Relaxed structures: AlAs0.25P0.75/AlAs0.125P0.875 on GaP(001)

Each layer is strained to the substrate's lattice, and an alloy is one quasirandom cell.

A superlattice of the two layers (Al48As10P38), relaxed in r2SCAN:
96
Lattice="7.6863 0 0 0 7.6863 0 0 0 33.381" pbc="T T T"
Al 7.673 3.846 0.728
Al 3.885 7.635 0.696
Al 7.643 7.684 0.674
Al 3.856 3.892 0.75
P 1.92 3.859 2.103
P 5.766 3.857 2.124
As 1.919 7.673 2.099
P 5.767 7.672 2.105
Al 5.724 1.919 3.468
Al 1.963 1.962 3.496
Al 1.914 5.727 3.537
Al 5.772 5.767 3.508
P 3.851 1.926 4.902
As 7.68 1.925 4.902
P 3.849 5.76 4.885
P 7.68 5.76 4.899
Al 3.849 3.855 6.274
Al 7.681 3.889 6.315
Al 0.001 7.639 6.309
Al 3.842 7.675 6.268
P 1.931 3.867 7.663
P 5.755 3.867 7.663
P 1.931 7.662 7.663
P 5.755 7.662 7.663
Al 1.922 1.921 8.996
Al 5.764 1.927 8.99
Al 1.927 5.765 9.078
Al 5.759 5.759 9.072
As 3.847 1.929 10.456
As 7.682 1.929 10.456
P 3.848 5.758 10.451
P 7.682 5.758 10.453
Al 0.003 3.886 11.891
Al 3.841 3.892 11.881
Al 3.883 7.638 11.852
Al 7.646 7.643 11.861
P 1.929 3.867 13.269
P 5.757 3.865 13.25
As 1.928 7.666 13.275
P 5.757 7.664 13.271
Al 5.724 1.934 14.604
Al 1.965 1.966 14.658
Al 1.927 5.724 14.718
Al 5.758 5.751 14.664
As 7.67 1.939 16.049
P 3.863 1.94 16.053
P 3.861 5.747 16.07
P 7.668 5.746 16.05
Al 3.886 0.002 17.413
Al 7.644 7.64 17.435
Al 3.856 3.842 17.466
Al 7.674 3.889 17.489
P 1.924 3.859 18.841
As 1.924 7.672 18.836
P 5.763 7.671 18.843
P 5.763 3.858 18.862
Al 5.805 1.919 20.202
Al 1.88 1.962 20.23
Al 1.929 5.726 20.279
Al 5.758 5.767 20.251
As 3.85 1.925 21.63
P 7.679 1.926 21.632
P 3.85 5.76 21.646
P 7.68 5.76 21.631
Al 7.681 3.845 23.012
Al 3.842 7.649 23.047
Al 0.001 7.685 23.006
Al 3.848 3.879 23.053
P 1.912 3.848 24.401
P 5.774 3.848 24.401
P 1.912 7.681 24.401
P 5.774 7.681 24.401
Al 1.921 1.921 25.772
Al 5.765 1.927 25.765
Al 1.916 5.765 25.778
Al 5.771 5.759 25.772
P 3.848 1.928 27.143
P 7.682 1.928 27.142
P 3.848 5.758 27.144
P 7.682 5.758 27.143
Al 3.882 0 28.505
Al 0.002 3.848 28.523
Al 3.841 3.843 28.533
Al 7.648 7.681 28.495
P 5.772 3.849 29.893
P 1.914 3.85 29.912
As 1.915 7.68 29.919
P 5.772 7.679 29.913
Al 5.806 1.934 31.263
Al 1.878 1.965 31.317
Al 1.916 5.722 31.344
Al 5.771 5.751 31.29
As 3.86 1.939 32.702
P 7.667 1.94 32.706
P 3.861 5.745 32.683
P 7.668 5.747 32.702
